Relaxed structures: R3c Ag3AsS3(11-20) on F-43m InP(100)

2 cells of Ag3AsS3(11-20) on 6 of InP(100), with [1-102] along [01-1]; the film is strained by −0.1% and −4.9% in the plane and +2.9% along its normal. The learned potential PET-MAD placed the film on the substrate, for up to three pairs of terminations. DFT then relaxed up to 6 Å on each side of the interface, with the rest of the substrate held and the rest of the film rigid, and the same atoms of each slab alone.

The interface (60 Ag, 20 As, 48 In, 48 P and 60 S atoms), relaxed in r2SCAN+rVV10:
236
Lattice="0 8.3241 0 -12.4861 -4.162 0 0 0 64" pbc="T T F"
In -8.325 0.005 7.135
In -0.001 0.005 7.135
In -4.163 4.167 7.135
P -8.323 -2.378 7.341
P -4.161 1.784 7.341
P -8.323 2.387 7.343
P 0.001 2.387 7.343
P 0.001 5.946 7.341
P -4.161 6.549 7.343
In -10.404 -2.082 8.896
In -6.247 -2.082 8.897
In -10.409 2.08 8.897
In -6.242 2.08 8.896
In -2.084 2.08 8.897
In -2.08 6.242 8.896
P -10.398 -0.002 10.384
P -6.25 -0.001 10.384
P -2.074 -0.002 10.384
P -10.412 4.161 10.384
P -6.236 4.16 10.384
P -2.088 4.161 10.384
In -8.324 0 11.847
In -4.162 0 11.847
In 0 0 11.847
In -8.324 4.162 11.847
In -4.162 4.162 11.847
In 0 4.162 11.847
P -8.324 -2.081 13.319
P -8.324 2.081 13.319
P -4.162 2.081 13.319
P 0 2.081 13.319
P -4.162 6.243 13.319
P 0 6.243 13.319
In -10.405 -2.081 14.79
In -6.243 -2.081 14.79
In -10.405 2.081 14.79
In -6.243 2.081 14.79
In -2.081 2.081 14.79
In -2.081 6.243 14.79
P -10.405 0 16.262
P -6.243 0 16.262
P -2.081 0 16.262
P -10.405 4.162 16.262
P -6.243 4.162 16.262
P -2.081 4.162 16.262
In -8.324 0 17.733
In -4.162 0 17.733
In 0 0 17.733
In -8.324 4.162 17.733
In -4.162 4.162 17.733
In 0 4.162 17.733
P -8.324 -2.081 19.205
P -8.324 2.081 19.205
P -4.162 2.081 19.205
P 0 2.081 19.205
P -4.162 6.243 19.205
P 0 6.243 19.205
In -10.405 -2.081 20.676
In -6.243 -2.081 20.676
In -10.405 2.081 20.676
In -6.243 2.081 20.676
In -2.081 2.081 20.676
In -2.081 6.243 20.676
P -10.405 0 22.148
P -6.243 0 22.148
P -2.081 0 22.148
P -10.405 4.162 22.148
P -6.243 4.162 22.148
P -2.081 4.162 22.148
In -8.324 0 23.619
In -4.162 0 23.619
In 0 0 23.619
In -8.324 4.162 23.619
In -4.162 4.162 23.619
In 0 4.162 23.619
P -8.396 -2.083 25.09
P -8.314 2.091 25.104
P -4.121 2.057 25.108
P -0.024 2.083 25.091
P -4.068 6.242 25.08
P -0.043 6.259 25.068
In -6.222 6.12 26.373
In -6.213 2.046 26.548
In -10.449 2.289 26.497
In -10.475 -1.971 26.621
In -2.056 2.102 26.643
In -2.036 6.194 26.678
P -10.501 0.229 27.921
P -6.316 -0.217 27.985
P -6.04 4.146 27.965
P -1.824 -0.001 28.144
P -10.648 4.269 28.146
P -2.237 4.124 28.188
In -8.331 4.206 28.881
In -4.1 0.014 29.002
Ag -8.44 0.017 29.05
In -0.051 4.351 29.369
Ag -4.271 4.315 29.658
Ag -12.472 4.034 29.837
Ag -6.431 -1.684 30.147
S -4.295 1.717 30.845
S -11.044 -1.215 30.94
S -7.34 4.435 31.145
S -0.355 6.084 31.222
Ag -2.182 1.057 31.814
Ag -8.884 -0.329 31.866
S -3.483 4.596 32.068
As -2.37 6.527 32.19
S -6.472 -0.602 32.469
S -9.554 2.294 32.504
As -5.847 1.569 32.569
As -9.024 4.484 32.674
As -12.325 -1.156 32.801
S -0.054 0.784 32.878
Ag -5.288 4.813 33.684
Ag -11.613 2.149 33.931
S -4.279 1.447 34.239
S -10.59 -0.762 34.255
S -1.639 6.195 34.346
Ag -2.481 3.498 34.434
S -7.623 4.379 34.473
Ag -8.61 1.399 34.577
Ag -7.305 -1.54 34.816
Ag -1.289 0.252 35.122
Ag -4.258 -0.671 35.498
Ag -10.444 -2.75 35.649
Ag -11.821 0.196 36.154
Ag -5.578 2.277 36.154
S -10.838 3.237 36.262
S -4.595 5.318 36.262
S -7.448 0.308 36.383
S -1.205 2.39 36.383
Ag -8.53 3.49 36.962
Ag -2.287 5.571 36.962
S -9.592 -1.846 37.954
S -3.349 0.235 37.954
As -9.025 0.349 38.039
As -2.782 2.43 38.039
As -12.147 3.471 38.123
As -5.904 5.552 38.123
S -6.471 3.356 38.206
S -0.228 5.437 38.206
Ag -11.65 -1.719 39.202
Ag -5.407 0.362 39.202
S -10.571 3.428 39.779
S -4.328 5.509 39.779
S -7.716 0.115 39.9
S -1.473 2.196 39.9
Ag -8.703 5.402 40.01
Ag -2.46 7.483 40.01
Ag -7.48 2.417 40.616
Ag -1.237 4.498 40.616
Ag -10.6 1.376 41.063
Ag -4.357 3.457 41.063
Ag -11.821 4.358 41.668
Ag -5.578 6.439 41.668
S -10.838 -0.925 41.776
S -4.595 1.156 41.776
S -7.448 4.471 41.897
S -1.205 6.552 41.897
Ag -8.53 -0.672 42.476
Ag -2.287 1.409 42.476
S -9.592 2.316 43.468
S -3.349 4.397 43.468
As -12.147 -0.691 43.637
As -5.904 1.39 43.637
As -9.025 4.511 43.553
As -2.782 6.593 43.553
S -6.471 -0.806 43.72
S -0.228 1.275 43.72
Ag -11.65 2.443 44.716
Ag -5.407 4.524 44.716
S -10.571 -0.734 45.293
S -4.328 1.347 45.293
S -7.716 4.277 45.414
S -1.473 6.358 45.414
Ag -8.703 1.24 45.524
Ag -2.46 3.321 45.524
Ag -7.48 -1.745 46.129
Ag -1.237 0.336 46.129
Ag -10.6 -2.786 46.577
Ag -4.357 -0.705 46.577
Ag -11.821 0.196 47.182
Ag -5.578 2.277 47.182
S -10.838 3.237 47.289
S -4.595 5.318 47.289
S -7.448 0.308 47.411
S -1.205 2.39 47.411
Ag -8.53 3.49 47.99
Ag -2.287 5.571 47.99
S -9.592 -1.846 48.982
S -3.349 0.235 48.982
As -9.025 0.349 49.066
As -2.782 2.43 49.066
S -6.471 3.356 49.234
As -12.147 3.471 49.151
S -0.228 5.437 49.234
As -5.904 5.552 49.151
Ag -11.65 -1.719 50.229
Ag -5.407 0.362 50.229
S -10.571 3.428 50.807
S -4.328 5.509 50.807
S -7.716 0.115 50.928
S -1.473 2.196 50.928
Ag -8.703 5.402 51.038
Ag -2.46 7.483 51.038
Ag -7.48 2.417 51.643
Ag -1.237 4.498 51.643
Ag -10.867 1.232 51.963
Ag -4.624 3.313 51.963
Ag -11.65 -3.624 52.629
Ag -5.407 -1.543 52.629
S -7.292 4.579 52.831
S -1.05 6.66 52.831
S -10.721 -0.963 53.06
S -4.478 1.117 53.06
Ag -8.317 -0.638 53.505
Ag -2.074 1.443 53.505
S -9.425 2.3 54.106
S -3.182 4.381 54.106
As -8.854 4.468 54.517
As -2.611 6.549 54.517
S -6.323 -0.891 54.938
S -0.08 1.19 54.938
As -11.945 -0.782 55.05
As -5.702 1.299 55.05
Ag -11.653 2.463 55.09
Ag -5.41 4.544 55.09
Ag -9.438 0.935 56.062
Ag -3.195 3.016 56.062
Ag -8.335 -1.643 56.335
Ag -2.092 0.438 56.335
S -7.516 4.254 56.303
S -1.273 6.335 56.303
S -10.634 -0.982 56.895
S -4.391 1.099 56.895

The strained slab of R3c Ag3AsS3(11-20) alone (60 Ag, 20 As and 60 S atoms), relaxed in r2SCAN+rVV10:
140
Lattice="0 8.3241 0 -12.4861 -4.162 0 0 0 40.32" pbc="T T F"
S -7.517 4.254 6.872
S -1.273 6.333 6.869
S -10.633 -0.939 7.445
S -4.393 1.141 7.445
Ag -11.449 1.514 7.438
Ag -5.208 3.594 7.438
Ag -6.316 6.165 7.704
Ag -0.075 8.245 7.702
Ag -8.531 -0.646 8.676
Ag -2.289 1.435 8.674
As -8.841 4.437 8.699
As -2.598 6.516 8.696
S -9.434 2.238 8.811
S -3.19 4.317 8.809
As -11.976 -0.722 9.221
As -5.735 1.36 9.223
S -6.285 -0.8 9.662
S -0.044 1.281 9.659
Ag -11.427 2.477 10.262
Ag -5.182 4.557 10.262
S -7.598 4.257 10.683
S -1.357 6.339 10.681
S -10.428 -0.591 10.915
S -4.184 1.491 10.915
Ag -8.511 1.618 11.14
Ag -2.267 3.702 11.141
Ag -7.723 -1.872 11.777
Ag -1.479 0.211 11.774
Ag -10.532 -2.755 12.104
Ag -4.286 -0.673 12.104
Ag -11.826 0.202 12.726
Ag -5.583 2.283 12.726
S -10.843 3.244 12.833
S -4.6 5.324 12.833
S -7.453 0.315 12.954
S -1.21 2.396 12.954
Ag -8.535 3.496 13.533
Ag -2.292 5.577 13.533
S -9.597 -1.839 14.525
S -3.354 0.242 14.525
As -9.03 0.356 14.61
As -2.787 2.437 14.61
As -12.151 3.477 14.694
As -5.908 5.558 14.694
S -6.476 3.363 14.777
S -0.233 5.444 14.777
Ag -11.655 -1.712 15.773
Ag -5.412 0.369 15.773
S -10.576 3.434 16.351
S -4.333 5.515 16.351
S -7.721 0.122 16.471
S -1.478 2.203 16.471
Ag -8.708 5.409 16.581
Ag -2.465 7.49 16.581
Ag -7.485 2.423 17.187
Ag -1.242 4.504 17.187
Ag -10.604 1.383 17.634
Ag -4.362 3.464 17.634
Ag -11.826 4.364 18.239
Ag -5.583 6.445 18.239
S -10.843 -0.919 18.347
S -4.6 1.162 18.347
S -7.453 4.477 18.468
S -1.21 6.558 18.468
Ag -8.535 -0.666 19.047
Ag -2.292 1.415 19.047
S -9.597 2.323 20.039
S -3.354 4.404 20.039
As -9.03 4.518 20.124
As -2.787 6.599 20.124
As -12.151 -0.685 20.208
As -5.908 1.396 20.208
S -6.476 -0.799 20.291
S -0.233 1.282 20.291
Ag -11.655 2.45 21.287
Ag -5.412 4.531 21.287
S -10.576 -0.728 21.864
S -4.333 1.353 21.864
S -7.721 4.284 21.985
S -1.478 6.365 21.985
Ag -8.708 1.247 22.095
Ag -2.465 3.328 22.095
Ag -7.485 -1.739 22.7
Ag -1.242 0.342 22.7
Ag -10.604 -2.78 23.148
Ag -4.362 -0.698 23.148
Ag -11.826 0.202 23.753
Ag -5.583 2.283 23.753
S -10.843 3.244 23.86
S -4.6 5.324 23.86
S -7.453 0.315 23.982
S -1.21 2.396 23.982
Ag -8.535 3.496 24.561
Ag -2.292 5.577 24.561
S -9.597 -1.839 25.553
S -3.354 0.242 25.553
As -9.03 0.356 25.637
As -2.787 2.437 25.637
As -12.151 3.477 25.722
As -5.908 5.558 25.722
S -6.476 3.363 25.805
S -0.233 5.444 25.805
Ag -11.655 -1.712 26.8
Ag -5.412 0.369 26.8
S -10.576 3.434 27.378
S -4.333 5.515 27.378
S -7.721 0.122 27.498
S -1.478 2.203 27.498
Ag -8.708 5.409 27.609
Ag -2.465 7.49 27.609
Ag -7.485 2.423 28.214
Ag -1.242 4.504 28.214
Ag -10.872 1.238 28.534
Ag -4.628 3.319 28.534
Ag -11.655 -3.618 29.2
Ag -5.412 -1.537 29.2
S -7.297 4.586 29.402
S -1.054 6.667 29.402
S -10.726 -0.957 29.631
S -4.483 1.124 29.631
Ag -8.322 -0.632 30.076
Ag -2.079 1.449 30.076
S -9.43 2.307 30.677
S -3.186 4.388 30.677
As -8.859 4.474 31.088
As -2.616 6.555 31.088
S -6.328 -0.885 31.509
S -0.085 1.196 31.509
As -11.95 -0.775 31.621
As -5.707 1.306 31.621
Ag -11.658 2.47 31.661
Ag -5.414 4.551 31.661
Ag -9.443 0.942 32.633
Ag -3.2 3.023 32.633
Ag -8.34 -1.637 32.906
Ag -2.097 0.444 32.906
S -7.521 4.26 32.874
S -1.278 6.341 32.874
S -10.638 -0.975 33.466
S -4.395 1.106 33.466

The interface (60 Ag, 20 As, 48 In, 48 P and 60 S atoms), relaxed in r2SCAN+rVV10:
236
Lattice="0 8.3241 0 -12.4861 -4.162 0 0 0 64.8" pbc="T T F"
P -8.32 -2.136 6.788
P -12.482 2.026 6.788
P -4.158 2.026 6.788
In -9.93 -2.075 8.61
In -6.722 -2.071 8.62
In -10.884 2.091 8.62
In -5.768 2.087 8.61
In -2.56 2.091 8.62
In -1.606 6.25 8.61
P -10.405 0.005 10.018
P -6.248 0.008 10.021
P -2.081 0.005 10.018
P -10.41 4.17 10.021
P -6.243 4.167 10.018
P -2.086 4.17 10.021
In -8.328 0.025 11.517
In -4.164 -0.025 11.513
In -0.003 0.025 11.517
In -8.326 4.137 11.513
In -0.002 4.137 11.513
In -4.165 4.187 11.517
P -8.324 -2.081 12.981
P -8.324 2.081 12.981
P -4.162 2.081 12.981
P 0 2.081 12.981
P -4.162 6.243 12.981
P 0 6.243 12.981
In -10.405 -2.081 14.453
In -6.243 -2.081 14.453
In -10.405 2.081 14.453
In -6.243 2.081 14.453
In -2.081 2.081 14.453
In -2.081 6.243 14.453
P -10.405 0 15.924
P -6.243 0 15.924
P -2.081 0 15.924
P -10.405 4.162 15.924
P -6.243 4.162 15.924
P -2.081 4.162 15.924
In -8.324 0 17.396
In -4.162 0 17.396
In 0 0 17.396
In -8.324 4.162 17.396
In -4.162 4.162 17.396
In 0 4.162 17.396
P -8.324 -2.081 18.867
P -8.324 2.081 18.867
P -4.162 2.081 18.867
P 0 2.081 18.867
P -4.162 6.243 18.867
P 0 6.243 18.867
In -10.405 -2.081 20.339
In -6.243 -2.081 20.339
In -10.405 2.081 20.339
In -6.243 2.081 20.339
In -2.081 2.081 20.339
In -2.081 6.243 20.339
P -10.405 0 21.81
P -6.243 0 21.81
P -2.081 0 21.81
P -10.405 4.162 21.81
P -6.243 4.162 21.81
P -2.081 4.162 21.81
In -8.324 0 23.282
In -4.162 0 23.282
In 0 0 23.282
In -8.324 4.162 23.282
In -4.162 4.162 23.282
In 0 4.162 23.282
P -8.324 -2.081 24.753
P -8.324 2.081 24.753
P -4.162 2.081 24.753
P 0 2.081 24.753
P -4.162 6.243 24.753
P 0 6.243 24.753
In -10.426 -1.954 26.233
In -6.244 -2.028 26.21
In -6.243 2.048 26.231
In -2.081 1.974 26.25
In -10.359 2.098 26.248
In -2.095 6.242 26.214
P -6.244 4.174 27.629
P -10.466 4.255 27.622
P -1.934 4.109 27.657
P -2.115 -0.077 27.824
P -6.225 0 27.767
P -10.255 0.056 27.782
In -4.059 4.354 28.893
In -8.386 4.505 29.037
In -12.409 3.466 29.088
In -12.378 0.488 29.206
In -4.226 -0.418 29.287
In -8.216 -0.21 29.42
P -8.612 2.344 30.464
P -12.449 -1.801 30.582
P -4.768 5.828 30.828
Ag -7.407 -2.28 31.071
Ag -4.865 3.304 31.331
Ag -0.834 0.222 31.475
S -4.197 0.918 31.474
S -1.431 6.147 31.556
Ag -9.991 0.796 31.71
Ag -1.901 2.946 31.94
S -7.5 3.432 31.943
S -10.809 -1.526 31.956
As -3.366 6.172 32.798
As -6.026 0.74 33.135
Ag -12.192 1.879 33.331
S -6.684 -1.381 33.449
S -3.551 3.999 33.441
As -9.01 3.934 33.732
As -12.1 -1.221 33.892
S -0.373 0.798 33.923
S -9.825 1.878 34.079
Ag -8.492 -0.196 34.699
Ag -2.544 0.883 35
S -4.93 0.774 35.134
S -1.532 5.982 35.248
S -7.411 4.033 35.315
S -10.549 -1.514 35.496
Ag -5.539 6.194 35.653
Ag -4.481 3.187 35.76
Ag -12.207 3.545 35.831
Ag -1.51 3.9 36.417
Ag -11.036 0.602 36.636
Ag -7.272 1.952 36.657
Ag -8.679 4.878 37.246
Ag -2.436 6.96 37.246
S -7.697 -0.404 37.353
S -1.454 1.677 37.353
S -10.55 2.91 37.474
S -4.307 4.991 37.474
Ag -11.632 -2.232 38.054
Ag -5.389 -0.151 38.054
S -6.451 2.837 39.045
S -0.208 4.918 39.045
As -12.127 2.951 39.13
As -5.884 5.032 39.13
As -9.005 -0.171 39.215
As -2.762 1.91 39.215
S -9.572 -2.366 39.297
S -3.329 -0.285 39.297
Ag -8.509 2.964 40.293
Ag -2.266 5.045 40.293
S -7.429 -0.214 40.871
S -1.186 1.867 40.871
S -10.817 2.717 40.991
S -4.574 4.798 40.991
Ag -11.805 -0.32 41.101
Ag -5.562 1.761 41.101
Ag -10.582 -3.305 41.707
Ag -4.338 -1.224 41.707
Ag -7.458 -2.265 42.154
Ag -1.215 -0.184 42.154
Ag -8.679 0.716 42.76
Ag -2.436 2.797 42.76
S -7.697 3.758 42.867
S -1.454 5.839 42.867
S -10.55 -1.252 42.988
S -4.307 0.829 42.988
Ag -11.632 1.93 43.567
Ag -5.389 4.011 43.567
S -6.451 -1.325 44.559
As -12.127 -1.211 44.644
S -0.208 0.756 44.559
As -5.884 0.87 44.644
As -9.005 3.991 44.728
As -2.762 6.072 44.728
S -9.572 1.796 44.811
S -3.329 3.877 44.811
Ag -8.509 -1.198 45.807
Ag -2.266 0.883 45.807
S -7.429 3.948 46.385
S -1.186 6.029 46.385
S -10.817 -1.445 46.505
S -4.574 0.636 46.505
Ag -11.805 3.842 46.615
Ag -5.562 5.923 46.615
Ag -10.582 0.857 47.221
Ag -4.338 2.938 47.221
Ag -7.458 1.897 47.668
Ag -1.215 3.978 47.668
Ag -8.679 4.878 48.273
Ag -2.436 6.96 48.273
S -7.697 -0.404 48.381
S -1.454 1.677 48.381
S -10.55 2.91 48.502
S -4.307 4.991 48.502
Ag -11.632 -2.232 49.081
Ag -5.389 -0.151 49.081
S -6.451 2.837 50.073
S -0.208 4.918 50.073
As -9.005 -0.171 50.242
As -2.762 1.91 50.242
As -12.127 2.951 50.158
As -5.884 5.032 50.158
S -9.572 -2.366 50.325
S -3.329 -0.285 50.325
Ag -8.509 2.964 51.321
Ag -2.266 5.045 51.321
S -7.429 -0.214 51.898
S -1.186 1.867 51.898
S -10.817 2.717 52.019
S -4.574 4.798 52.019
Ag -11.805 -0.32 52.129
Ag -5.562 1.761 52.129
Ag -10.582 -3.305 52.734
Ag -4.338 -1.224 52.734
Ag -7.725 -2.41 53.054
Ag -1.482 -0.329 53.054
Ag -8.509 1.058 53.721
Ag -2.266 3.139 53.721
S -10.394 -1.143 53.923
S -4.151 0.938 53.923
S -7.579 3.719 54.151
S -1.336 5.8 54.151
Ag -11.419 1.963 54.596
Ag -5.176 4.045 54.596
S -6.283 -1.341 55.198
S -0.04 0.74 55.198
As -11.956 -1.254 55.608
As -5.713 0.827 55.608
S -9.424 1.711 56.03
S -3.181 3.792 56.03
As -8.803 3.901 56.141
As -2.56 5.982 56.141
Ag -8.511 -1.178 56.182
Ag -2.268 0.903 56.182
Ag -6.297 5.618 57.154
Ag -0.054 7.699 57.154
S -10.618 -1.468 57.395
S -4.375 0.613 57.395
Ag -11.437 0.959 57.426
Ag -5.194 3.04 57.426
S -7.492 3.701 57.986
S -1.249 5.782 57.986
